Relaxed structures from a DFT study of interstitial C at the coincidence interface of IrAl(110) with Ta-terminated WC-type TaN(0001)

They can include metastable forms and reference structures, such as a clean host or a free molecule. Learned potentials proposed many of the starting structures, and made any amorphous part.

A periodic cell (Al54CIr54N48Ta64), relaxed in r2SCAN with the first 50 atoms held:
221
Lattice="8.9807 4.2335 0 -8.9807 8.4671 0 -0.5475 1.3397 24.128" pbc="T T T"
Ir -3.8 4.729 0.184
Ir -0.781 4.679 0.174
Ir 2.305 4.663 0.249
Al 0.721 6.828 0.224
Al 3.76 6.801 0.234
Al -5.242 6.853 0.241
Al -2.272 6.851 0.223
Ir -0.743 9.007 0.238
Ir 2.211 8.989 0.209
Al -2.178 2.548 0.258
Al 0.869 2.566 0.292
Al 3.873 2.607 0.28
Ir 5.349 4.683 0.311
Ir 8.356 4.711 0.299
Ir -6.637 8.971 0.268
Ir -3.69 8.994 0.253
Al -2.155 11.092 0.263
Al 0.787 11.089 0.253
N 6.431 4.882 20.532
N 3.621 5.139 20.525
N 0.834 5.423 20.512
N -1.95 5.707 20.502
N -4.744 5.977 20.511
N 5.324 7.54 20.527
N 2.542 7.819 20.501
N -0.244 8.087 20.492
N -3.048 8.346 20.498
N -5.87 8.606 20.514
N 1.433 10.465 20.53
N -1.383 10.711 20.544
N 0.279 13.097 20.529
N 1.943 2.751 20.558
N -0.867 3.027 20.556
N -4.211 10.957 20.553
Ta -1.684 7.385 21.946
Ta 0.398 1.987 22.042
Ta 4.907 4.146 22.007
Ta 2.093 4.402 21.99
Ta -0.686 4.708 21.983
Ta -3.432 4.993 21.979
Ta 6.559 6.486 22.028
Ta 3.816 6.78 21.996
Ta 1.089 7.094 21.966
Ta -4.498 7.653 21.966
Ta -7.346 7.911 21.991
Ta 2.78 9.493 21.986
Ta -0.026 9.739 22.005
Ta -2.857 9.975 22.02
Ta -5.717 10.211 22.03
Ta -1.227 12.38 22.002
Al -2.216 4.704 2.297
Al 0.789 4.708 2.303
Al 3.772 8.944 2.32
Al 0.79 8.953 2.345
Ir -0.684 2.59 2.402
Ir 2.322 2.587 2.432
Al 3.803 4.714 2.353
Al 6.811 4.717 2.394
Ir -6.681 6.85 2.42
Ir -3.7 6.843 2.386
Ir -0.714 6.829 2.363
Ir 2.28 6.83 2.364
Ir 5.286 6.83 2.381
Al -8.155 8.953 2.408
Al -5.167 8.958 2.397
Al -2.187 8.959 2.373
Ir -0.68 11.078 2.449
Ir -3.664 11.063 2.453
Al -2.18 2.606 4.484
Al 0.818 2.608 4.506
Al 3.815 2.61 4.524
Ir -3.677 4.723 4.465
Ir -0.683 4.717 4.465
Ir 2.309 4.724 4.484
Ir 5.306 4.727 4.512
Ir 8.304 4.728 4.538
Al -5.177 6.842 4.5
Al -2.178 6.837 4.467
Al 0.812 6.837 4.462
Al 3.805 6.84 4.468
Ir -6.666 8.96 4.538
Ir -3.67 8.956 4.522
Ir -0.677 8.956 4.501
Ir 2.31 8.958 4.482
Al -2.17 11.078 4.536
Al 0.815 11.078 4.527
Ir -0.672 2.606 6.615
Ir 2.316 2.621 6.628
Al -2.156 4.727 6.571
Al 0.825 4.733 6.587
Al 3.811 4.736 6.61
Al 6.806 4.729 6.64
Ir -3.649 6.849 6.578
Ir -0.664 6.849 6.567
Ir 5.318 6.844 6.583
Ir -6.658 6.851 6.626
Ir 2.327 6.853 6.575
Al -5.164 8.969 6.634
Al -2.159 8.973 6.614
Al 0.834 8.972 6.609
Al 3.832 8.966 6.579
Ir -3.672 11.091 6.637
Al -8.158 8.962 6.663
Ir -0.67 11.086 6.651
Ir -3.621 4.73 8.645
Al -2.16 2.627 8.744
Ir -0.65 4.749 8.664
Ir 2.321 4.766 8.699
Ir 5.295 4.762 8.726
Al -5.08 6.857 8.694
Al -2.115 6.86 8.703
Al 0.855 6.867 8.696
Al 3.836 6.874 8.722
Ir -6.645 8.983 8.743
Ir -3.642 8.982 8.702
Ir -0.644 8.977 8.702
Ir 2.363 8.982 8.682
Al 0.816 2.619 8.773
Al 3.794 2.63 8.793
Ir 8.296 4.731 8.768
Al -2.209 11.095 8.806
Al 0.838 11.102 8.863
Al 0.891 8.927 10.746
Ir -3.495 6.85 10.789
Ir -6.318 6.876 10.831
Ir -0.565 6.883 10.828
Al -2.131 8.948 10.838
Al 3.963 8.997 10.834
Ir -0.714 2.704 10.884
Ir 2.233 2.69 10.913
Al -2.107 4.78 10.857
Al 0.82 4.786 10.867
Al 3.754 4.799 10.879
Al 6.728 4.809 10.9
Ir 2.374 6.925 10.864
Ir 5.322 6.925 10.871
Al -8.186 8.995 10.889
Al -5.089 9.014 10.864
Ir -3.807 11.166 10.936
Ir -0.922 11.137 10.97
C 1.034 10.545 11.891
Ta 0.525 2.052 13.248
Ta -3.516 4.933 13.24
Ta 6.677 6.532 13.243
Ta 3.822 6.773 13.221
Ta 0.949 6.991 13.222
Ta -1.891 7.252 13.202
Ta -4.656 7.55 13.236
Ta 2.609 9.432 13.227
Ta 5.024 4.207 13.287
Ta 2.191 4.46 13.269
Ta -0.663 4.69 13.255
Ta -7.389 7.862 13.322
Ta -0.183 9.674 13.306
Ta -2.912 10.004 13.262
Ta -5.663 10.28 13.258
Ta -1.168 12.394 13.313
N 1.978 2.784 14.727
N -0.833 3.028 14.717
N 3.66 5.159 14.742
N 0.83 5.408 14.732
N -2 5.662 14.716
N -4.819 5.923 14.713
N 5.321 7.511 14.701
N 2.498 7.77 14.691
N -0.318 8.018 14.712
N -3.115 8.317 14.699
N -5.889 8.602 14.748
N 1.366 10.429 14.748
N -4.205 10.996 14.742
N 6.478 4.897 14.758
N -8.684 8.873 14.774
N -1.416 10.721 14.761
Ta -1.794 7.34 16.15
Ta 0.471 2.064 16.181
Ta 4.961 4.179 16.187
Ta 2.151 4.441 16.172
Ta -0.664 4.699 16.161
Ta -3.478 4.959 16.153
Ta 6.642 6.558 16.173
Ta 3.829 6.818 16.16
Ta 1.018 7.077 16.154
Ta -4.595 7.609 16.16
Ta -7.391 7.882 16.193
Ta 2.698 9.456 16.159
Ta -0.108 9.723 16.184
Ta -2.907 9.995 16.174
Ta -5.707 10.266 16.178
Ta -1.213 12.382 16.2
N 1.961 2.771 17.638
N -0.849 3.033 17.633
N 6.451 4.888 17.645
N 3.643 5.149 17.633
N 0.834 5.412 17.621
N -1.973 5.676 17.61
N -4.776 5.942 17.612
N 5.326 7.53 17.623
N 2.522 7.795 17.613
N -0.285 8.058 17.612
N -3.091 8.327 17.612
N -5.893 8.594 17.63
N -8.701 8.86 17.647
N 1.402 10.442 17.627
N -1.408 10.709 17.638
N -4.213 10.974 17.637
Ta 0.462 2.061 19.099
Ta 4.951 4.173 19.098
Ta 2.144 4.437 19.086
Ta -0.658 4.704 19.076
Ta -3.459 4.973 19.07
Ta 6.635 6.558 19.091
Ta 3.833 6.823 19.076
Ta 1.035 7.091 19.063
Ta -1.766 7.359 19.057
Ta -4.572 7.624 19.07
Ta -7.383 7.887 19.091
Ta 2.722 9.476 19.073
Ta -0.083 9.741 19.082
Ta -2.893 10.002 19.088
Ta -5.705 10.264 19.095
Ta -1.218 12.381 19.101

A periodic cell (Al54CIr54N48Ta64), relaxed in r2SCAN with the first 50 atoms held:
221
Lattice="8.9807 4.2335 0 -8.9807 8.4671 0 -0.5475 1.3397 24.128" pbc="T T T"
Ir -3.8 4.729 0.184
Ir -0.781 4.679 0.174
Ir 2.305 4.663 0.249
Al 0.721 6.828 0.224
Al 3.76 6.801 0.234
Al -5.242 6.853 0.241
Al -2.272 6.851 0.223
Ir -0.743 9.007 0.238
Ir 2.211 8.989 0.209
Al -2.178 2.548 0.258
Al 0.869 2.566 0.292
Al 3.873 2.607 0.28
Ir 5.349 4.683 0.311
Ir 8.356 4.711 0.299
Ir -6.637 8.971 0.268
Ir -3.69 8.994 0.253
Al -2.155 11.092 0.263
Al 0.787 11.089 0.253
N 6.431 4.882 20.532
N 3.621 5.139 20.525
N 0.834 5.423 20.512
N -1.95 5.707 20.502
N -4.744 5.977 20.511
N 5.324 7.54 20.527
N 2.542 7.819 20.501
N -0.244 8.087 20.492
N -3.048 8.346 20.498
N -5.87 8.606 20.514
N 1.433 10.465 20.53
N -1.383 10.711 20.544
N 0.279 13.097 20.529
N 1.943 2.751 20.558
N -0.867 3.027 20.556
N -4.211 10.957 20.553
Ta -1.684 7.385 21.946
Ta 0.398 1.987 22.042
Ta 4.907 4.146 22.007
Ta 2.093 4.402 21.99
Ta -0.686 4.708 21.983
Ta -3.432 4.993 21.979
Ta 6.559 6.486 22.028
Ta 3.816 6.78 21.996
Ta 1.089 7.094 21.966
Ta -4.498 7.653 21.966
Ta -7.346 7.911 21.991
Ta 2.78 9.493 21.986
Ta -0.026 9.739 22.005
Ta -2.857 9.975 22.02
Ta -5.717 10.211 22.03
Ta -1.227 12.38 22.002
Al -2.233 4.685 2.296
Al 0.772 4.689 2.301
Al 3.787 4.693 2.35
Al 0.772 8.931 2.343
Al 3.756 8.924 2.317
Ir -0.701 2.571 2.397
Ir 2.305 2.566 2.429
Al 6.795 4.696 2.391
Ir -6.699 6.827 2.417
Ir -3.718 6.821 2.386
Ir -0.733 6.809 2.36
Ir 2.263 6.81 2.362
Ir 5.269 6.81 2.38
Al -8.172 8.932 2.404
Al -5.184 8.936 2.394
Al -2.204 8.936 2.371
Ir -0.699 11.055 2.444
Ir -3.683 11.04 2.45
Al -2.212 2.571 4.478
Al 0.785 2.571 4.497
Al 3.784 2.57 4.519
Ir -3.714 4.688 4.466
Ir -0.719 4.685 4.458
Ir 2.277 4.686 4.478
Ir 5.273 4.689 4.507
Ir 8.269 4.691 4.524
Al -5.212 6.803 4.5
Al -2.219 6.8 4.473
Al 0.776 6.799 4.457
Al 3.773 6.803 4.462
Ir -6.698 8.92 4.532
Ir -3.707 8.915 4.521
Ir -0.715 8.917 4.496
Ir 2.276 8.921 4.478
Al -2.205 11.037 4.526
Al 0.783 11.039 4.52
Ir -0.72 2.558 6.592
Ir 2.274 2.559 6.619
Al -2.211 4.677 6.572
Al 0.777 4.677 6.576
Al 3.769 4.679 6.598
Al 6.76 4.679 6.624
Ir -6.71 6.796 6.628
Ir -3.717 6.795 6.596
Ir -0.717 6.796 6.561
Ir 2.281 6.798 6.564
Ir 5.268 6.796 6.58
Al -8.209 8.91 6.64
Al -5.217 8.909 6.637
Al -2.221 8.913 6.612
Al 0.783 8.916 6.592
Al 3.779 8.916 6.579
Ir -3.717 11.03 6.632
Ir -0.723 11.033 6.628
Ir -0.711 4.653 8.645
Al -2.22 2.561 8.727
Ir -3.706 4.665 8.662
Ir 2.276 4.681 8.676
Ir 5.248 4.685 8.712
Ir 8.238 4.685 8.725
Al -2.211 6.779 8.688
Al 0.805 6.782 8.671
Al 3.777 6.795 8.715
Ir -6.728 8.898 8.748
Ir -3.731 8.905 8.721
Ir -0.719 8.893 8.675
Ir 2.292 8.901 8.669
Al 0.763 2.553 8.752
Al 3.744 2.551 8.783
Al -5.211 6.789 8.779
Al -2.25 11.018 8.788
Al 0.737 11.024 8.813
Ir -0.657 6.667 10.698
Al 0.862 8.93 10.742
Al -2.181 4.657 10.832
Al 0.792 4.657 10.842
Ir -3.637 6.755 10.805
Ir 2.31 6.799 10.828
Al -2.202 8.878 10.804
Al 3.84 8.907 10.838
Ir -0.76 2.593 10.876
Ir 2.2 2.587 10.892
Al 3.719 4.688 10.873
Al 6.67 4.712 10.89
Ir -6.729 6.742 10.893
Ir 5.269 6.827 10.86
Al -8.278 8.918 10.892
Al -5.243 8.881 10.884
Ir -3.82 11.037 10.923
Ir -0.883 11.11 10.909
C -0.466 8.183 12.008
Ta 0.536 2.074 13.242
Ta -0.676 4.719 13.237
Ta -3.508 4.931 13.229
Ta 6.68 6.539 13.23
Ta 3.817 6.777 13.217
Ta 5.041 4.226 13.281
Ta 2.188 4.473 13.25
Ta 0.964 7.047 13.257
Ta -1.85 7.33 13.288
Ta -4.569 7.604 13.272
Ta -7.307 7.917 13.289
Ta 2.691 9.46 13.28
Ta -0.086 9.761 13.272
Ta -2.873 10.042 13.278
Ta -5.637 10.302 13.255
Ta -1.115 12.421 13.288
N 1.998 2.796 14.721
N -0.822 3.047 14.701
N 6.496 4.916 14.749
N 3.671 5.172 14.733
N 0.839 5.43 14.73
N -1.983 5.675 14.731
N -4.785 5.947 14.725
N 5.33 7.522 14.701
N 2.513 7.786 14.711
N 1.417 10.467 14.74
N -4.17 11.01 14.729
N -0.29 8.074 14.751
N -3.089 8.352 14.759
N -5.866 8.626 14.753
N -8.657 8.894 14.756
N -1.376 10.75 14.751
Ta 0.486 2.081 16.174
Ta 4.978 4.196 16.18
Ta 2.164 4.455 16.165
Ta -0.649 4.714 16.157
Ta -3.459 4.974 16.156
Ta 6.655 6.571 16.167
Ta 3.843 6.83 16.161
Ta 1.034 7.096 16.169
Ta -1.773 7.36 16.179
Ta -4.574 7.631 16.178
Ta -7.373 7.902 16.186
Ta 2.719 9.474 16.17
Ta -0.08 9.752 16.184
Ta -2.881 10.018 16.183
Ta -5.687 10.283 16.18
Ta -1.193 12.403 16.191
N 1.971 2.781 17.634
N -0.838 3.043 17.629
N 6.462 4.9 17.64
N 3.653 5.158 17.631
N 0.845 5.42 17.622
N -1.961 5.685 17.616
N -4.763 5.955 17.619
N 5.337 7.539 17.621
N 2.535 7.806 17.62
N -0.269 8.076 17.622
N -3.077 8.344 17.628
N -5.881 8.609 17.633
N -8.688 8.873 17.642
N 1.416 10.46 17.63
N -1.391 10.726 17.64
N -4.199 10.987 17.639
Ta 0.467 2.067 19.097
Ta 4.957 4.179 19.096
Ta 2.15 4.442 19.084
Ta -0.652 4.708 19.076
Ta -3.452 4.978 19.072
Ta 6.641 6.563 19.089
Ta 3.84 6.828 19.077
Ta 1.042 7.096 19.067
Ta -1.759 7.365 19.065
Ta -4.565 7.631 19.075
Ta -7.377 7.895 19.091
Ta 2.729 9.483 19.076
Ta -0.074 9.749 19.084
Ta -2.885 10.01 19.091
Ta -5.699 10.271 19.095
Ta -1.211 12.388 19.099

A periodic cell (Al54CIr54N48Ta64), relaxed in r2SCAN with the first 50 atoms held:
221
Lattice="8.9807 4.2335 0 -8.9807 8.4671 0 -0.5475 1.3397 24.128" pbc="T T T"
Ir -3.8 4.729 0.184
Ir -0.781 4.679 0.174
Ir 2.305 4.663 0.249
Al 0.721 6.828 0.224
Al 3.76 6.801 0.234
Al -5.242 6.853 0.241
Al -2.272 6.851 0.223
Ir -0.743 9.007 0.238
Ir 2.211 8.989 0.209
Al -2.178 2.548 0.258
Al 0.869 2.566 0.292
Al 3.873 2.607 0.28
Ir 5.349 4.683 0.311
Ir 8.356 4.711 0.299
Ir -6.637 8.971 0.268
Ir -3.69 8.994 0.253
Al -2.155 11.092 0.263
Al 0.787 11.089 0.253
N 6.431 4.882 20.532
N 3.621 5.139 20.525
N 0.834 5.423 20.512
N -1.95 5.707 20.502
N -4.744 5.977 20.511
N 5.324 7.54 20.527
N 2.542 7.819 20.501
N -0.244 8.087 20.492
N -3.048 8.346 20.498
N -5.87 8.606 20.514
N 1.433 10.465 20.53
N -1.383 10.711 20.544
N 0.279 13.097 20.529
N 1.943 2.751 20.558
N -0.867 3.027 20.556
N -4.211 10.957 20.553
Ta -1.684 7.385 21.946
Ta 0.398 1.987 22.042
Ta 4.907 4.146 22.007
Ta 2.093 4.402 21.99
Ta -0.686 4.708 21.983
Ta -3.432 4.993 21.979
Ta 6.559 6.486 22.028
Ta 3.816 6.78 21.996
Ta 1.089 7.094 21.966
Ta -4.498 7.653 21.966
Ta -7.346 7.911 21.991
Ta 2.78 9.493 21.986
Ta -0.026 9.739 22.005
Ta -2.857 9.975 22.02
Ta -5.717 10.211 22.03
Ta -1.227 12.38 22.002
Al -2.221 4.704 2.297
Al 0.784 4.708 2.302
Al 3.768 8.943 2.317
Al 0.785 8.952 2.342
Ir -0.69 2.592 2.401
Ir 2.317 2.587 2.429
Al 3.797 4.714 2.351
Al 6.806 4.718 2.391
Ir -6.687 6.848 2.417
Ir -3.705 6.842 2.384
Ir -0.721 6.829 2.362
Ir 2.275 6.829 2.363
Ir 5.281 6.83 2.38
Al -8.161 8.954 2.405
Al -5.172 8.958 2.393
Al -2.193 8.957 2.37
Ir -0.687 11.077 2.445
Ir -3.67 11.064 2.451
Al -2.19 2.608 4.482
Al 0.808 2.608 4.501
Al 3.806 2.609 4.52
Ir -3.689 4.722 4.463
Ir -0.694 4.72 4.465
Ir 2.3 4.722 4.482
Ir 5.296 4.729 4.509
Ir 8.292 4.729 4.53
Al -5.185 6.84 4.495
Al -2.193 6.835 4.471
Al 0.802 6.835 4.458
Al 3.795 6.838 4.467
Ir -6.676 8.958 4.531
Ir -3.681 8.955 4.516
Ir -0.689 8.953 4.496
Ir 2.301 8.956 4.476
Al -2.182 11.077 4.528
Al 0.804 11.077 4.519
Ir -0.685 2.61 6.607
Ir 2.304 2.615 6.624
Al -2.176 4.729 6.574
Al 0.813 4.73 6.584
Al 3.801 4.733 6.607
Al 6.792 4.732 6.631
Ir -6.674 6.847 6.617
Ir -3.676 6.845 6.58
Ir -0.675 6.848 6.567
Ir 2.312 6.847 6.572
Ir 5.304 6.85 6.585
Al -8.176 8.962 6.643
Al -5.182 8.964 6.626
Al -2.18 8.967 6.606
Al 0.827 8.967 6.585
Al 3.815 8.963 6.582
Ir -3.684 11.088 6.627
Ir -0.688 11.084 6.636
Al -2.177 2.625 8.739
Ir -3.652 4.727 8.66
Ir -0.665 4.744 8.664
Ir 8.282 4.733 8.75
Ir 2.307 4.754 8.694
Ir 5.292 4.761 8.71
Al -5.164 6.849 8.733
Al -2.139 6.851 8.68
Al 0.839 6.857 8.709
Al 3.822 6.864 8.716
Ir -6.683 8.972 8.739
Ir -3.679 8.963 8.689
Ir -0.648 8.972 8.669
Ir 2.333 8.961 8.674
Al 0.801 2.622 8.769
Al 3.78 2.619 8.779
Al -2.218 11.095 8.806
Al 0.814 11.091 8.801
Ir -3.567 6.772 10.728
Al -2.051 9.019 10.711
Al -2.116 4.746 10.842
Ir -6.63 6.828 10.844
Ir -0.604 6.869 10.808
Al 0.901 8.965 10.827
Al 3.89 8.985 10.827
Ir -0.721 2.68 10.881
Ir 2.23 2.67 10.911
Al 0.807 4.771 10.866
Al 3.748 4.795 10.878
Al 6.736 4.781 10.894
Ir 2.363 6.902 10.855
Ir 5.308 6.911 10.868
Al -8.21 8.987 10.89
Al -5.17 8.962 10.856
Ir -0.74 11.077 10.931
Ir -3.831 11.21 10.894
C -3.316 8.339 12.014
Ta 0.518 2.065 13.249
Ta -0.668 4.696 13.244
Ta -3.524 4.938 13.236
Ta 6.678 6.527 13.234
Ta 3.828 6.76 13.224
Ta 0.963 7.003 13.214
Ta 2.643 9.394 13.24
Ta -2.898 9.991 13.244
Ta 5.038 4.191 13.276
Ta 2.192 4.463 13.263
Ta -1.861 7.278 13.264
Ta -4.667 7.57 13.328
Ta -7.359 7.869 13.286
Ta -0.128 9.719 13.272
Ta -5.683 10.285 13.279
Ta -1.137 12.402 13.3
N 1.987 2.781 14.724
N -0.83 3.029 14.714
N 3.667 5.153 14.738
N 0.836 5.411 14.725
N -1.993 5.665 14.73
N -4.807 5.906 14.742
N 5.326 7.511 14.697
N 2.498 7.761 14.698
N -0.309 8.036 14.709
N 1.383 10.434 14.728
N -1.4 10.715 14.732
N -4.189 10.992 14.738
N 6.483 4.897 14.752
N -3.111 8.319 14.752
N -5.904 8.606 14.78
N -8.681 8.871 14.761
Ta 0.474 2.063 16.18
Ta 4.968 4.18 16.184
Ta 2.156 4.441 16.17
Ta -0.659 4.7 16.159
Ta -3.469 4.957 16.158
Ta 6.646 6.557 16.17
Ta 3.834 6.814 16.16
Ta 1.021 7.077 16.156
Ta -1.785 7.344 16.168
Ta -4.591 7.609 16.192
Ta -7.391 7.881 16.189
Ta 2.702 9.455 16.162
Ta -0.098 9.725 16.17
Ta -2.897 10.001 16.18
Ta -5.699 10.267 16.186
Ta -1.21 12.382 16.19
N 1.963 2.771 17.639
N -0.845 3.032 17.631
N 6.455 4.888 17.642
N 3.646 5.149 17.632
N 0.838 5.411 17.62
N -1.968 5.674 17.617
N -4.773 5.939 17.62
N 5.329 7.528 17.622
N 2.525 7.793 17.613
N -0.278 8.062 17.615
N -3.084 8.33 17.624
N -5.894 8.596 17.639
N -8.699 8.86 17.642
N 1.403 10.443 17.625
N -1.401 10.711 17.633
N -4.207 10.975 17.641
Ta 0.463 2.06 19.098
Ta 4.954 4.174 19.097
Ta 2.146 4.436 19.086
Ta -0.656 4.703 19.077
Ta -3.457 4.972 19.073
Ta 6.637 6.557 19.09
Ta 3.835 6.823 19.076
Ta 1.037 7.091 19.064
Ta -1.763 7.358 19.062
Ta -4.57 7.624 19.078
Ta -7.383 7.888 19.092
Ta 2.723 9.475 19.074
Ta -0.08 9.742 19.081
Ta -2.89 10.004 19.09
Ta -5.704 10.264 19.097
Ta -1.215 12.381 19.099

A periodic cell (Al54CIr54N48Ta64), relaxed in r2SCAN with the first 50 atoms held:
221
Lattice="8.9807 4.2335 0 -8.9807 8.4671 0 -0.5475 1.3397 24.128" pbc="T T T"
Ir -3.8 4.729 0.184
Ir -0.781 4.679 0.174
Ir 2.305 4.663 0.249
Al 0.721 6.828 0.224
Al 3.76 6.801 0.234
Al -5.242 6.853 0.241
Al -2.272 6.851 0.223
Ir -0.743 9.007 0.238
Ir 2.211 8.989 0.209
Al -2.178 2.548 0.258
Al 0.869 2.566 0.292
Al 3.873 2.607 0.28
Ir 5.349 4.683 0.311
Ir 8.356 4.711 0.299
Ir -6.637 8.971 0.268
Ir -3.69 8.994 0.253
Al -2.155 11.092 0.263
Al 0.787 11.089 0.253
N 6.431 4.882 20.532
N 3.621 5.139 20.525
N 0.834 5.423 20.512
N -1.95 5.707 20.502
N -4.744 5.977 20.511
N 5.324 7.54 20.527
N 2.542 7.819 20.501
N -0.244 8.087 20.492
N -3.048 8.346 20.498
N -5.87 8.606 20.514
N 1.433 10.465 20.53
N -1.383 10.711 20.544
N 0.279 13.097 20.529
N 1.943 2.751 20.558
N -0.867 3.027 20.556
N -4.211 10.957 20.553
Ta -1.684 7.385 21.946
Ta 0.398 1.987 22.042
Ta 4.907 4.146 22.007
Ta 2.093 4.402 21.99
Ta -0.686 4.708 21.983
Ta -3.432 4.993 21.979
Ta 6.559 6.486 22.028
Ta 3.816 6.78 21.996
Ta 1.089 7.094 21.966
Ta -4.498 7.653 21.966
Ta -7.346 7.911 21.991
Ta 2.78 9.493 21.986
Ta -0.026 9.739 22.005
Ta -2.857 9.975 22.02
Ta -5.717 10.211 22.03
Ta -1.227 12.38 22.002
Al -2.241 4.671 2.295
Al 0.764 4.674 2.3
Al 3.78 4.678 2.349
Al 0.765 8.915 2.343
Al 3.747 8.908 2.316
Ir 2.298 2.55 2.424
Ir -0.709 2.556 2.398
Al 6.788 4.679 2.389
Ir -6.706 6.81 2.415
Ir -3.725 6.805 2.386
Ir -0.741 6.794 2.361
Ir 2.255 6.794 2.36
Ir 5.262 6.795 2.379
Al -8.179 8.915 2.403
Al -5.191 8.918 2.393
Al -2.212 8.919 2.371
Ir -3.69 11.023 2.449
Ir -0.707 11.037 2.445
Al -2.226 2.544 4.473
Al 0.771 2.541 4.493
Al 3.768 2.538 4.514
Ir -3.729 4.662 4.465
Ir -0.737 4.659 4.461
Ir 2.26 4.657 4.47
Ir 5.258 4.659 4.502
Ir 8.253 4.66 4.524
Al -5.224 6.775 4.502
Al -2.238 6.772 4.477
Al 0.758 6.772 4.457
Al 3.755 6.774 4.457
Ir -6.713 8.888 4.524
Ir -3.721 8.885 4.522
Ir -0.732 8.886 4.5
Ir 2.259 8.895 4.476
Al -2.22 11.006 4.525
Al 0.769 11.008 4.519
Ir -0.745 2.52 6.593
Ir 2.249 2.509 6.599
Al -2.238 4.641 6.574
Al 0.754 4.635 6.571
Al 3.744 4.633 6.587
Al 6.74 4.637 6.616
Ir -6.731 6.758 6.619
Ir -3.738 6.757 6.609
Ir -0.748 6.757 6.574
Ir 2.254 6.76 6.55
Ir 5.25 6.756 6.569
Al -8.23 8.868 6.634
Al -5.237 8.867 6.638
Al -2.245 8.871 6.624
Al 0.752 8.876 6.596
Al 3.758 8.877 6.577
Ir -3.735 10.985 6.628
Ir -0.745 10.988 6.634
Ir 2.242 4.587 8.638
Al -2.252 2.512 8.726
Al 0.733 2.504 8.741
Ir -3.733 4.615 8.664
Ir -0.753 4.621 8.656
Ir 5.233 4.628 8.694
Ir 8.207 4.626 8.729
Al -2.239 6.737 8.745
Al 0.75 6.725 8.654
Al 3.762 6.728 8.668
Ir 2.256 8.841 8.659
Ir -6.76 8.861 8.732
Ir -3.757 8.85 8.735
Ir -0.756 8.851 8.703
Al 3.718 2.494 8.765
Al -5.263 6.738 8.789
Al -2.273 10.962 8.796
Al 0.722 10.968 8.793
Ir 2.261 6.574 10.671
Al 0.73 4.583 10.836
Al 3.714 4.585 10.84
Ir -3.718 6.688 10.835
Ir -0.665 6.712 10.795
Ir 5.23 6.747 10.84
Al 0.797 8.822 10.761
Al 3.792 8.875 10.785
Ir -0.791 2.54 10.865
Ir 2.169 2.519 10.893
Al -2.209 4.628 10.854
Al 6.657 4.627 10.882
Al -5.291 8.839 10.882
Al -2.247 8.8 10.869
Al -8.34 8.868 10.895
Ir -0.853 10.947 10.932
Ir -3.838 10.978 10.906
Ir 2.143 11.018 10.897
C 2.405 8.024 12.009
Ta 0.539 2.083 13.239
Ta 2.181 4.497 13.245
Ta -0.669 4.709 13.233
Ta 6.67 6.549 13.224
Ta -1.795 7.328 13.248
Ta 5.042 4.24 13.261
Ta -3.479 4.981 13.277
Ta 3.803 6.819 13.251
Ta 0.98 7.074 13.256
Ta -4.528 7.642 13.268
Ta -7.289 7.941 13.29
Ta 2.718 9.526 13.312
Ta -0.08 9.784 13.275
Ta -2.828 10.058 13.258
Ta -5.618 10.313 13.251
Ta -1.104 12.445 13.3
N 2.005 2.813 14.709
N -0.822 3.051 14.706
N 6.501 4.929 14.742
N 3.671 5.191 14.734
N 0.844 5.439 14.727
N -1.973 5.695 14.722
N 5.336 7.537 14.714
N -0.28 8.086 14.73
N -3.06 8.369 14.736
N -1.357 10.76 14.735
N -4.162 11.026 14.728
N -4.755 5.978 14.754
N 2.527 7.823 14.753
N -5.849 8.651 14.754
N -8.646 8.908 14.758
N 1.422 10.497 14.768
Ta 0.492 2.092 16.174
Ta 4.983 4.207 16.173
Ta 2.17 4.468 16.163
Ta -0.643 4.724 16.156
Ta -3.448 4.987 16.169
Ta 6.662 6.581 16.169
Ta 3.85 6.844 16.175
Ta 1.04 7.108 16.172
Ta -1.762 7.376 16.166
Ta -4.561 7.649 16.177
Ta -7.362 7.919 16.192
Ta 2.73 9.498 16.193
Ta -0.071 9.762 16.18
Ta -2.873 10.03 16.176
Ta -5.678 10.3 16.175
Ta -1.186 12.413 16.188
N 1.976 2.791 17.633
N -0.833 3.051 17.629
N 6.467 4.905 17.639
N 3.658 5.165 17.631
N 0.849 5.429 17.62
N -1.953 5.696 17.617
N -4.753 5.969 17.628
N 5.343 7.547 17.629
N 2.538 7.815 17.627
N -0.265 8.086 17.621
N -3.067 8.354 17.622
N -5.873 8.621 17.635
N -8.684 8.882 17.643
N 1.419 10.472 17.637
N -1.385 10.733 17.636
N -4.193 10.996 17.635
Ta 0.47 2.071 19.096
Ta 4.96 4.184 19.094
Ta 2.152 4.446 19.084
Ta -0.649 4.714 19.076
Ta -3.448 4.984 19.076
Ta 6.644 6.567 19.09
Ta 3.843 6.832 19.08
Ta 1.044 7.101 19.068
Ta -1.755 7.37 19.062
Ta -4.561 7.637 19.075
Ta -7.374 7.901 19.092
Ta 2.732 9.488 19.081
Ta -0.072 9.754 19.084
Ta -2.882 10.016 19.088
Ta -5.696 10.276 19.094
Ta -1.208 12.393 19.098
